Relaxed structures from a DFT study of an adlayer of CH on Si-terminated tetragonal MoSi2(112)

They can include metastable forms and reference structures, such as a clean host or a free molecule. Learned potentials proposed many of the starting structures, and made any amorphous part.

A slab (C15H15Mo24Si60), relaxed in rev-vdW-DF2 with the first 48 atoms held:
114
Lattice="12.8556 0 0 -3.222 9.6417 0 0 0 25" pbc="T T F"
Si 3.178 3.18 6
Si 9.606 3.18 6
Si -0.039 6.394 6
Si 6.389 6.394 6
Si 3.172 9.608 6
Si 9.6 9.608 6
Si 5.609 2.397 6.673
Si 12.036 2.397 6.673
Si 2.392 5.611 6.673
Si 8.82 5.611 6.673
Si -0.825 8.825 6.673
Si 5.603 8.825 6.673
Mo 1.581 1.583 7.321
Mo 8.009 1.583 7.321
Mo 4.793 4.797 7.321
Mo 11.22 4.797 7.321
Mo 1.576 8.011 7.321
Mo 8.004 8.011 7.321
Si 3.982 0.769 7.968
Si 10.41 0.769 7.968
Si 0.765 3.983 7.968
Si 7.193 3.983 7.968
Si 3.977 7.197 7.968
Si 10.404 7.197 7.968
Si 3.196 3.199 8.641
Si 9.624 3.199 8.641
Si -0.02 6.413 8.641
Si 6.407 6.413 8.641
Si 3.191 9.627 8.641
Si 9.619 9.627 8.641
Mo 5.597 2.385 9.289
Mo 12.024 2.385 9.289
Mo 2.38 5.599 9.289
Mo 8.808 5.599 9.289
Mo -0.836 8.813 9.289
Mo 5.591 8.813 9.289
Si 1.57 1.571 9.937
Si 7.997 1.571 9.937
Si 4.781 4.785 9.937
Si 11.209 4.785 9.937
Si 1.564 7.999 9.937
Si 7.992 7.999 9.937
Si 4 0.787 10.609
Si 10.428 0.787 10.609
Si 0.784 4.001 10.609
Si 7.212 4.001 10.609
Si 3.995 7.215 10.609
Si 10.423 7.215 10.609
Mo 6.417 0.017 11.215
Mo 3.185 3.197 11.203
Mo 9.605 9.616 11.188
Mo 9.655 3.183 11.302
Mo -0.013 6.446 11.359
Mo 6.403 6.397 11.354
Si 5.624 8.835 11.795
Si 8.795 5.52 11.92
Si -0.77 2.336 11.989
Si 2.444 5.55 11.965
Si -0.931 8.807 11.951
Si 5.525 2.368 12.052
Si 8.102 8.018 12.432
Si 1.66 1.664 12.477
Si 8.046 1.69 12.454
Si -1.458 4.747 12.534
Si 1.694 8.146 12.597
Si 4.743 4.71 12.86
Mo 10.514 0.707 13.144
Mo 4.054 7.341 13.071
Mo 3.846 0.75 13.24
Mo 0.837 3.938 13.267
Mo 7.19 3.962 13.268
Mo 10.221 7.004 13.397
Si 0.267 6.812 13.948
Si 6.235 7.007 14.009
Si 9.956 3.193 14.103
Si 5.174 9.456 14.064
C 10.687 4.964 14.26
Si -1.363 9.208 14.424
C 1.319 8.662 14.468
Si 6.057 1.969 14.565
C 3.983 4.266 14.589
Si 2.921 5.725 14.749
Si -0.027 1.914 14.833
Si 3.092 2.662 14.802
C 1.124 5.5 14.811
C 6.766 5.481 14.779
C 6.837 8.729 14.82
C 11.024 1.988 14.932
Si 8.68 5.356 14.9
C -1.092 7.493 14.926
Si 8.737 8.562 14.869
Si 3.044 8.641 15.025
C 8.467 3.529 15.084
H -1.538 4.983 15.162
C 7.179 0.582 15.273
C 1.354 2.946 15.345
H 4.776 4.334 15.341
C 0.366 0.195 15.365
C 4.461 1.668 15.433
H 0.682 8.579 15.351
C 9.222 6.963 15.543
C 3.746 7.096 15.56
H 6.538 5.247 15.833
H 0.737 5.329 15.822
H 10.598 1.554 15.852
H -1.171 7.101 15.944
H 6.598 8.875 15.898
H 8.181 3.01 16.002
H 4.407 0.882 16.194
H 1.273 3.636 16.187
H 4.654 6.973 16.158
H 7.533 0.853 16.279
H 0.627 0.258 16.438
H 9.929 6.938 16.377
